Relaxed structures from a DFT study of these cases:
- Cl on Al's site in NiAl (Pm-3m)
- interstitial Cl in NiAl (Pm-3m)
- Cl on Ni's site in NiAl (Pm-3m)

They can include metastable forms and reference structures, such as a clean host or a free molecule. Learned potentials proposed many of the starting structures, and made any amorphous part.

A periodic cell (Al108ClNi108), relaxed in r2SCAN:
217
Lattice="8.5921 8.5921 8.5921 -8.5921 8.5921 -8.5921 -8.5921 -8.5921 8.5921" pbc="T T T"
Ni -8.592 8.326 -5.362
Al -7.151 10.029 -4.28
Al -7.062 7.082 -4.243
Ni -8.592 5.706 -2.854
Ni -5.706 5.709 -2.856
Ni -8.592 8.553 -2.857
Ni -5.704 8.593 -2.858
Ni -2.855 11.453 -2.854
Ni -5.725 11.456 -2.85
Al -4.322 4.326 -1.463
Al -10.018 1.438 -1.435
Al -7.167 1.438 -1.435
Al -10.02 4.297 -1.435
Al -7.164 4.297 -1.435
Al -10.032 7.15 -1.428
Al -7.152 7.15 -1.428
Al -4.294 7.166 -1.432
Al -1.436 7.174 -1.436
Al -7.164 10.015 -1.443
Al -4.293 10.022 -1.427
Al -1.427 10.025 -1.422
Al -1.437 12.877 -1.428
Ni -2.919 2.948 -0.145
Ni -14.27 -0.013 0.02
Ni -8.592 0.01 0.002
Ni -2.915 -0.013 0.02
Ni -11.45 2.882 -0.018
Ni -8.592 2.875 -0.003
Ni -5.734 2.882 -0.018
Ni -8.592 5.726 0.001
Ni -5.734 5.735 0.007
Ni -2.876 5.74 -0.01
Ni -8.592 8.586 -0.037
Ni -5.732 8.591 -0.002
Ni -2.869 8.59 0.002
Ni 0 8.579 0.004
Ni -2.871 11.451 0.001
Ni 0 11.474 0.006
Cl 0 0.751 1.432
Al -12.766 1.439 1.432
Al -10.008 1.444 1.432
Al -7.176 1.444 1.432
Al -4.418 1.439 1.432
Al -15.285 1.695 1.432
Al -1.899 1.695 1.432
Al -10.024 4.3 1.432
Al -7.16 4.3 1.432
Al -4.297 4.299 1.432
Al -1.448 4.353 1.432
Al -7.17 7.168 1.432
Al -4.302 7.164 1.432
Al -1.443 7.172 1.432
Al -4.304 10.021 1.432
Al -1.431 10.024 1.432
Al 1.431 10.024 1.432
Al -1.441 12.875 1.432
Al -1.496 15.661 1.432
Ni -14.27 -0.013 2.845
Ni -2.915 -0.013 2.845
Ni -11.436 -0.006 2.871
Ni -8.592 0.01 2.862
Ni -5.748 -0.006 2.871
Ni -11.45 2.882 2.882
Ni -8.592 2.875 2.867
Ni -5.734 2.882 2.882
Ni 0 3.032 2.926
Ni -8.592 5.726 2.863
Ni -5.734 5.735 2.857
Ni -2.876 5.74 2.874
Ni 2.876 5.74 2.874
Ni 0 5.775 2.871
Ni -8.592 8.586 2.901
Ni -5.732 8.591 2.866
Ni -2.869 8.59 2.862
Ni 0 8.579 2.86
Ni -2.871 11.451 2.863
Ni 0 11.474 2.858
Ni 0 14.312 2.868
Ni -2.919 2.948 3.009
Ni 2.919 2.948 3.009
Al -1.53 -1.51 4.349
Al -12.864 -1.434 4.297
Al -10.016 -1.426 4.291
Al -7.168 -1.426 4.291
Al -4.32 -1.434 4.297
Al -12.869 1.427 4.308
Al -10.018 1.438 4.299
Al -7.167 1.438 4.299
Al -4.316 1.427 4.308
Al -1.442 1.437 4.312
Al -10.02 4.297 4.299
Al -7.164 4.297 4.299
Al -4.322 4.326 4.327
Al -1.434 4.341 4.33
Al 1.434 4.341 4.33
Al 4.322 4.326 4.327
Al -10.032 7.15 4.292
Al -7.152 7.15 4.292
Al -4.294 7.166 4.296
Al -1.436 7.174 4.3
Al 1.436 7.174 4.3
Al 4.294 7.166 4.296
Al -7.164 10.015 4.307
Al -4.293 10.022 4.291
Al -1.427 10.025 4.286
Al 1.427 10.025 4.286
Al -1.437 12.877 4.293
Al 1.437 12.877 4.293
Ni -8.592 -5.716 5.731
Ni -2.886 -2.883 5.736
Ni -11.454 -2.848 5.713
Ni -8.592 -2.842 5.713
Ni -5.73 -2.848 5.713
Ni -11.446 0.007 5.733
Ni -8.592 0.005 5.73
Ni -5.739 0.007 5.733
Ni -2.888 0.001 5.734
Ni -8.592 2.863 5.734
Ni -5.737 2.861 5.738
Ni -2.867 2.863 5.742
Ni 0 2.877 5.725
Ni -8.592 5.706 5.718
Ni -5.706 5.709 5.72
Ni -2.862 5.744 5.743
Ni 2.862 5.744 5.743
Ni 5.706 5.709 5.72
Ni 0 5.75 5.743
Ni -8.592 8.553 5.721
Ni -5.704 8.593 5.722
Ni -2.853 8.599 5.724
Ni 0 8.597 5.726
Ni 2.853 8.599 5.724
Ni 5.704 8.593 5.722
Ni -5.725 11.456 5.714
Ni -2.855 11.453 5.718
Ni 0 11.455 5.722
Ni 2.855 11.453 5.718
Al -10.026 -4.251 7.126
Al -7.158 -4.251 7.126
Al -4.27 -4.266 7.129
Al -1.428 1.422 7.149
Al -7.062 7.082 7.107
Al 7.062 7.082 7.107
Al -7.151 10.029 7.144
Al -4.277 10.019 7.148
Al 4.277 10.019 7.148
Al -7.157 -1.418 7.156
Al -4.298 -1.426 7.16
Al -7.165 1.433 7.17
Al -4.299 1.43 7.165
Al -7.156 4.285 7.164
Al -4.28 4.282 7.162
Al -1.427 4.295 7.163
Al 1.427 4.295 7.163
Al 4.28 4.282 7.162
Al -4.272 7.158 7.159
Al -1.424 7.166 7.165
Al 1.424 7.166 7.165
Al 4.272 7.158 7.159
Ni -8.592 8.326 8.226
Ni -5.673 -5.644 8.447
Ni -8.592 -5.56 8.53
Ni -5.716 -2.852 8.582
Ni -2.858 -2.857 8.599
Ni -8.592 -2.817 8.585
Ni -5.723 -0.002 8.594
Ni -2.86 -0.001 8.59
Ni -2.847 2.849 8.579
Ni 2.847 2.849 8.579
Ni -5.721 2.859 8.593
Ni 0 2.853 8.579
Ni -8.592 5.72 8.588
Ni -5.673 5.685 8.592
Ni -2.849 5.718 8.591
Ni 0 5.719 8.593
Ni 2.849 5.718 8.591
Ni 5.673 5.685 8.592
Ni -2.844 8.586 8.585
Ni 2.844 8.586 8.585
Al -4.295 -4.293 10.024
Al -7.144 -4.239 10.024
Al -7.149 -1.42 10.024
Al -4.29 -1.428 10.024
Al -1.423 -1.424 10.024
Al -4.288 1.429 10.024
Al -1.421 1.42 10.024
Al 1.421 1.42 10.024
Al -7.151 4.283 10.024
Al -4.266 4.269 10.024
Al -1.424 4.282 10.024
Al 1.424 4.282 10.024
Al 4.266 4.269 10.024
Al -7.096 7.069 10.024
Al -4.261 7.147 10.024
Al 4.261 7.147 10.024
Al -1.42 7.156 10.024
Al 1.42 7.156 10.024
Ni -2.858 -2.857 11.449
Ni -5.723 -0.002 11.454
Ni -2.86 -0.001 11.458
Ni -2.847 2.849 11.469
Ni 2.847 2.849 11.469
Ni -5.721 2.859 11.455
Ni 0 2.853 11.469
Ni -5.673 5.685 11.457
Ni -2.849 5.718 11.458
Ni 0 5.719 11.455
Ni 2.849 5.718 11.458
Ni 5.673 5.685 11.457
Al -4.299 1.43 12.883
Al -1.428 1.422 12.899
Al -4.28 4.282 12.886
Al -1.427 4.295 12.885
Al 1.427 4.295 12.885
Al 4.28 4.282 12.886
Ni -2.867 2.863 14.306
Al -1.442 1.437 15.736

A periodic cell (Al108ClNi107), relaxed in r2SCAN:
216
Lattice="8.5921 8.5921 8.5921 -8.5921 8.5921 -8.5921 -8.5921 -8.5921 8.5921" pbc="T T T"
Al -7.096 7.096 -7.096
Ni -8.592 5.755 -5.755
Ni -5.755 8.592 -5.755
Ni -5.695 5.695 -5.695
Al -10.017 4.297 -4.297
Al -7.167 4.297 -4.297
Al -4.296 4.296 -4.296
Al -7.151 7.151 -4.275
Al -4.297 7.167 -4.297
Al -4.297 10.017 -4.297
Ni -11.45 2.868 -2.868
Ni -8.592 2.865 -2.865
Ni -5.734 2.868 -2.868
Ni -2.897 2.897 -2.897
Ni -8.592 5.727 -2.861
Ni -5.724 5.724 -2.858
Ni -2.868 5.734 -2.868
Ni -5.727 8.592 -2.861
Ni -2.865 8.592 -2.865
Ni -2.868 11.45 -2.868
Al -1.496 1.496 -1.496
Al -12.867 1.441 -1.441
Al -10.018 1.434 -1.434
Al -7.166 1.434 -1.434
Al -4.317 1.441 -1.441
Al -10.024 4.296 -1.432
Al -7.16 4.296 -1.432
Al -4.295 4.295 -1.425
Al -1.441 4.317 -1.441
Al -7.158 7.158 -1.426
Al -4.296 7.16 -1.432
Al -1.434 7.166 -1.434
Al -4.296 10.024 -1.432
Al -1.434 10.018 -1.434
Al -1.441 12.867 -1.441
Ni -14.216 0 0
Ni -11.44 0 0
Ni -8.592 0 0
Ni -5.744 0 0
Ni -2.968 0 0
Cl 0 0 0
Ni -2.837 2.837 0
Ni -11.453 2.865 0
Ni -8.592 2.87 0
Ni -5.731 2.865 0
Ni 0 2.968 0
Ni -8.592 5.722 0
Ni -5.728 5.728 0
Ni -2.865 5.731 0
Ni 0 5.744 0
Ni -5.722 8.592 0
Ni -2.87 8.592 0
Ni 0 8.592 0
Ni 0 11.44 0
Ni -2.865 11.453 0
Ni 0 14.216 0
Al -12.867 -1.441 1.441
Al -10.018 -1.434 1.434
Al -7.166 -1.434 1.434
Al -4.317 -1.441 1.441
Al -12.867 1.441 1.441
Al -10.018 1.434 1.434
Al -7.166 1.434 1.434
Al -4.317 1.441 1.441
Al -10.024 4.296 1.432
Al -7.16 4.296 1.432
Al -4.295 4.295 1.425
Al -1.441 4.317 1.441
Al 1.441 4.317 1.441
Al -7.158 7.158 1.426
Al -4.296 7.16 1.432
Al -1.434 7.166 1.434
Al 1.434 7.166 1.434
Al -4.296 10.024 1.432
Al -1.434 10.018 1.434
Al 1.434 10.018 1.434
Al -1.441 12.867 1.441
Al 1.441 12.867 1.441
Al -1.496 -1.496 1.496
Al -1.496 1.496 1.496
Al 1.496 1.496 1.496
Ni -2.837 0 2.837
Ni 0 2.837 2.837
Ni -11.45 -2.868 2.868
Ni -8.592 -2.865 2.865
Ni -5.734 -2.868 2.868
Ni -2.897 -2.897 2.897
Ni -11.453 0 2.865
Ni -8.592 0 2.87
Ni -5.731 0 2.865
Ni -11.45 2.868 2.868
Ni -8.592 2.865 2.865
Ni -5.734 2.868 2.868
Ni -2.897 2.897 2.897
Ni 2.897 2.897 2.897
Ni -8.592 5.727 2.861
Ni -5.724 5.724 2.858
Ni -2.868 5.734 2.868
Ni 0 5.731 2.865
Ni 2.868 5.734 2.868
Ni -5.727 8.592 2.861
Ni -2.865 8.592 2.865
Ni 0 8.592 2.87
Ni 2.865 8.592 2.865
Ni -2.868 11.45 2.868
Ni 0 11.453 2.865
Ni 2.868 11.45 2.868
Ni 0 0 2.968
Al -10.017 -4.297 4.297
Al -7.167 -4.297 4.297
Al -4.296 -4.296 4.296
Al -10.024 -1.432 4.296
Al -7.16 -1.432 4.296
Al -4.295 -1.425 4.295
Al -1.441 -1.441 4.317
Al -10.024 1.432 4.296
Al -7.16 1.432 4.296
Al -4.295 1.425 4.295
Al -1.441 1.441 4.317
Al 1.441 1.441 4.317
Al -10.017 4.297 4.297
Al -7.167 4.297 4.297
Al -4.296 4.296 4.296
Al -1.425 4.295 4.295
Al 1.425 4.295 4.295
Al 4.296 4.296 4.296
Al -7.151 7.151 4.275
Al -4.297 7.167 4.297
Al -1.432 7.16 4.296
Al 1.432 7.16 4.296
Al 4.297 7.167 4.297
Al -4.297 10.017 4.297
Al -1.432 10.024 4.296
Al 1.432 10.024 4.296
Al 4.297 10.017 4.297
Ni -5.695 -5.695 5.695
Ni -8.592 -2.861 5.727
Ni -5.724 -2.858 5.724
Ni -2.868 -2.868 5.734
Ni -8.592 0 5.722
Ni -5.728 0 5.728
Ni -2.865 0 5.731
Ni 0 0 5.744
Ni -8.592 2.861 5.727
Ni -5.724 2.858 5.724
Ni -2.868 2.868 5.734
Ni 0 2.865 5.731
Ni 2.868 2.868 5.734
Ni -5.695 5.695 5.695
Ni -2.858 5.724 5.724
Ni 0 5.728 5.728
Ni 2.858 5.724 5.724
Ni 5.695 5.695 5.695
Ni -2.861 8.592 5.727
Ni 0 8.592 5.722
Ni 2.861 8.592 5.727
Ni -8.592 -5.755 5.755
Ni -8.592 5.755 5.755
Ni -5.755 8.592 5.755
Ni 5.755 8.592 5.755
Al -7.096 -7.096 7.096
Al -7.096 7.096 7.096
Al 7.096 7.096 7.096
Al -7.151 -4.275 7.151
Al -4.297 -4.297 7.167
Al -7.158 -1.426 7.158
Al -4.296 -1.432 7.16
Al -1.434 -1.434 7.166
Al -7.158 1.426 7.158
Al -4.296 1.432 7.16
Al -1.434 1.434 7.166
Al 1.434 1.434 7.166
Al -7.151 4.275 7.151
Al -4.297 4.297 7.167
Al -1.432 4.296 7.16
Al 1.432 4.296 7.16
Al 4.297 4.297 7.167
Al -4.275 7.151 7.151
Al -1.426 7.158 7.158
Al 1.426 7.158 7.158
Al 4.275 7.151 7.151
Ni -5.755 -5.755 8.592
Ni -5.727 -2.861 8.592
Ni -2.865 -2.865 8.592
Ni -5.722 0 8.592
Ni -2.87 0 8.592
Ni 0 0 8.592
Ni -5.727 2.861 8.592
Ni -2.865 2.865 8.592
Ni 0 2.87 8.592
Ni 2.865 2.865 8.592
Ni -2.861 5.727 8.592
Ni 0 5.722 8.592
Ni 2.861 5.727 8.592
Ni -5.755 5.755 8.592
Ni 5.755 5.755 8.592
Al -4.297 -4.297 10.017
Al -4.296 -1.432 10.024
Al -1.434 -1.434 10.018
Al -4.296 1.432 10.024
Al -1.434 1.434 10.018
Al 1.434 1.434 10.018
Al -4.297 4.297 10.017
Al -1.432 4.296 10.024
Al 1.432 4.296 10.024
Al 4.297 4.297 10.017
Ni 0 0 11.44
Ni -2.868 -2.868 11.45
Ni -2.865 0 11.453
Ni -2.868 2.868 11.45
Ni 0 2.865 11.453
Ni 2.868 2.868 11.45
Al -1.441 -1.441 12.867
Al -1.441 1.441 12.867
Al 1.441 1.441 12.867
Ni 0 0 14.216

A periodic cell (Al107ClNi108), relaxed in r2SCAN:
216
Lattice="8.5921 8.5921 8.5921 -8.5921 8.5921 -8.5921 -8.5921 -8.5921 8.5921" pbc="T T T"
Al -7.16 7.194 -7.16
Ni -5.672 8.548 -5.672
Ni -5.655 11.503 -5.655
Al -7.16 4.298 -4.295
Al -10.033 7.149 -4.287
Al -4.287 7.149 -4.287
Al -7.16 7.161 -4.297
Al -7.16 10 -4.251
Al -4.284 10.022 -4.284
Al -4.278 12.898 -4.278
Ni -11.453 5.729 -2.867
Ni -8.589 5.727 -2.862
Ni -5.731 5.727 -2.862
Ni -2.867 5.729 -2.867
Ni -5.716 8.581 -2.853
Ni -2.858 8.591 -2.858
Ni -2.856 11.454 -2.856
Ni -2.861 14.321 -2.861
Al -7.16 1.433 -1.429
Al -12.87 4.306 -1.45
Al -10.021 4.296 -1.434
Al -7.16 4.293 -1.428
Al -4.299 4.296 -1.434
Al -1.45 4.306 -1.45
Al -7.16 7.157 -1.43
Al -4.294 7.157 -1.428
Al -1.434 7.162 -1.434
Al -7.16 10.021 -1.428
Al -4.292 10.025 -1.429
Al -1.426 10.025 -1.426
Al -4.294 12.888 -1.429
Al -1.43 12.888 -1.43
Al -1.441 15.741 -1.441
Ni -14.247 2.911 -0.073
Ni -0.073 2.911 -0.073
Ni -8.599 0.001 -0.001
Ni -5.721 0.001 -0.001
Ni -11.452 2.864 0
Ni -8.6 2.863 0.001
Ni -5.72 2.863 0.001
Ni -2.868 2.864 0
Ni -11.448 5.733 -0.001
Ni -8.591 5.727 0.002
Ni -5.73 5.727 0.002
Ni -2.872 5.733 -0.001
Ni -0.01 5.726 -0.01
Ni -5.727 8.593 -0.007
Ni -2.863 8.594 0.002
Ni 0 8.582 0
Ni -2.862 11.456 0.004
Ni 0.004 11.468 0.004
Ni 0.002 14.318 0.002
Al -12.89 -1.431 1.432
Al -7.16 -1.428 1.432
Al -1.431 -1.431 1.432
Al -12.843 1.408 1.432
Al -10.02 1.429 1.432
Al -7.16 1.432 1.432
Al -4.301 1.429 1.432
Al -1.477 1.408 1.432
Cl 1.432 1.889 1.432
Al -12.869 4.309 1.432
Al -10.022 4.298 1.432
Al -7.16 4.291 1.432
Al -4.299 4.298 1.432
Al -1.451 4.309 1.432
Al 1.432 4.415 1.432
Al -7.16 7.164 1.432
Al -4.299 7.164 1.432
Al -1.436 7.159 1.432
Al 1.432 7.176 1.432
Al -4.299 10.025 1.432
Al -1.426 10.024 1.432
Al 1.432 10.025 1.432
Al -1.433 12.89 1.432
Al 1.432 12.896 1.432
Ni -11.445 -0.012 2.876
Ni -8.599 0.001 2.865
Ni -5.721 0.001 2.865
Ni -2.875 -0.012 2.876
Ni -0.056 -0.044 2.92
Ni -11.452 2.864 2.864
Ni -8.6 2.863 2.863
Ni -5.72 2.863 2.863
Ni -2.868 2.864 2.864
Ni -0.073 2.911 2.937
Ni -11.448 5.733 2.865
Ni -8.591 5.727 2.862
Ni -5.73 5.727 2.862
Ni -2.872 5.733 2.865
Ni -0.01 5.726 2.874
Ni 2.874 5.726 2.874
Ni -5.727 8.593 2.871
Ni -2.863 8.594 2.862
Ni 0 8.582 2.864
Ni 2.864 8.582 2.864
Ni -2.862 11.456 2.86
Ni 0.004 11.468 2.86
Ni 2.86 11.468 2.86
Ni 0.002 14.318 2.862
Ni 2.862 14.318 2.862
Al -7.16 -4.294 4.294
Al -10.02 -1.435 4.298
Al -7.16 -1.429 4.293
Al -4.3 -1.435 4.298
Al -10.022 1.433 4.3
Al -7.16 1.433 4.293
Al -4.299 1.433 4.3
Al -1.444 1.429 4.308
Al -10.021 4.296 4.298
Al -7.16 4.293 4.292
Al -4.299 4.296 4.298
Al -1.45 4.306 4.314
Al 1.432 4.309 4.315
Al -7.16 7.157 4.294
Al -4.294 7.157 4.292
Al -1.434 7.162 4.298
Al 1.432 7.159 4.3
Al 4.298 7.162 4.298
Al -7.16 10.021 4.292
Al -4.292 10.025 4.293
Al -1.426 10.025 4.29
Al 1.432 10.024 4.29
Al 4.29 10.025 4.29
Al -4.294 12.888 4.293
Al -1.43 12.888 4.294
Al 4.294 12.888 4.294
Ni -8.593 -2.859 5.72
Ni -5.727 -2.859 5.72
Ni -8.59 0.002 5.729
Ni -5.73 0.002 5.729
Ni -2.87 -0.001 5.734
Ni -0.012 -0.012 5.739
Ni -8.588 2.864 5.73
Ni -5.732 2.864 5.73
Ni -2.873 2.862 5.737
Ni 0 2.864 5.732
Ni 2.864 2.864 5.732
Ni -8.589 5.727 5.726
Ni -5.731 5.727 5.726
Ni -2.867 5.729 5.731
Ni -0.001 5.733 5.736
Ni 2.865 5.733 5.736
Ni -5.716 8.581 5.717
Ni -2.858 8.591 5.722
Ni 0.002 8.594 5.727
Ni 2.862 8.594 5.727
Ni 5.722 8.591 5.722
Ni -2.856 11.454 5.72
Ni 0.004 11.456 5.726
Ni 2.86 11.456 5.726
Ni 5.72 11.454 5.72
Al -7.16 -4.283 7.141
Al -7.16 10 7.115
Al -4.284 10.022 7.148
Al 7.148 10.022 7.148
Al -7.16 -1.433 7.156
Al -4.294 -1.43 7.158
Al -1.434 -1.435 7.164
Al -7.16 1.432 7.166
Al -4.302 1.433 7.166
Al -1.436 1.433 7.163
Al -7.16 4.298 7.159
Al -4.298 4.296 7.162
Al -1.434 4.296 7.164
Al 1.432 4.298 7.163
Al -4.287 7.149 7.151
Al -7.16 7.161 7.161
Al -1.428 7.157 7.158
Al 1.432 7.164 7.163
Al 4.292 7.157 7.158
Al -1.429 10.025 7.156
Al 4.293 10.025 7.156
Ni -5.672 8.548 8.536
Ni 8.536 8.548 8.536
Ni -5.718 -2.866 8.582
Ni -5.728 -0.01 8.592
Ni -2.865 0.002 8.594
Ni -0.001 0.001 8.585
Ni -5.732 2.875 8.596
Ni -2.866 2.864 8.596
Ni 0.001 2.863 8.584
Ni 2.863 2.863 8.584
Ni -5.73 5.726 8.594
Ni -2.862 5.727 8.595
Ni 0.002 5.727 8.594
Ni 2.862 5.727 8.594
Ni 5.726 5.727 8.595
Ni -2.853 8.581 8.58
Ni 5.717 8.581 8.58
Al -4.292 -1.433 10.024
Al -1.429 -1.429 10.024
Al -4.302 1.432 10.024
Al -1.429 1.433 10.024
Al 1.432 1.432 10.024
Al -4.295 4.298 10.024
Al -1.428 4.293 10.024
Al 1.432 4.291 10.024
Al 4.292 4.293 10.024
Al -1.43 7.157 10.024
Al 4.294 7.157 10.024
Ni -2.865 0.002 11.455
Ni -0.001 0.001 11.463
Ni -2.866 2.864 11.453
Ni 0.001 2.863 11.464
Ni 2.863 2.863 11.464
Ni -2.862 5.727 11.453
Ni 0.002 5.727 11.455
Ni 2.862 5.727 11.455
Ni 5.726 5.727 11.453
Al -1.434 -1.435 12.884
Al -1.436 1.433 12.886
Al -1.434 4.296 12.885
Ni -0.012 -0.012 14.309
Ni 0 2.864 14.316
Ni 2.864 2.864 14.316
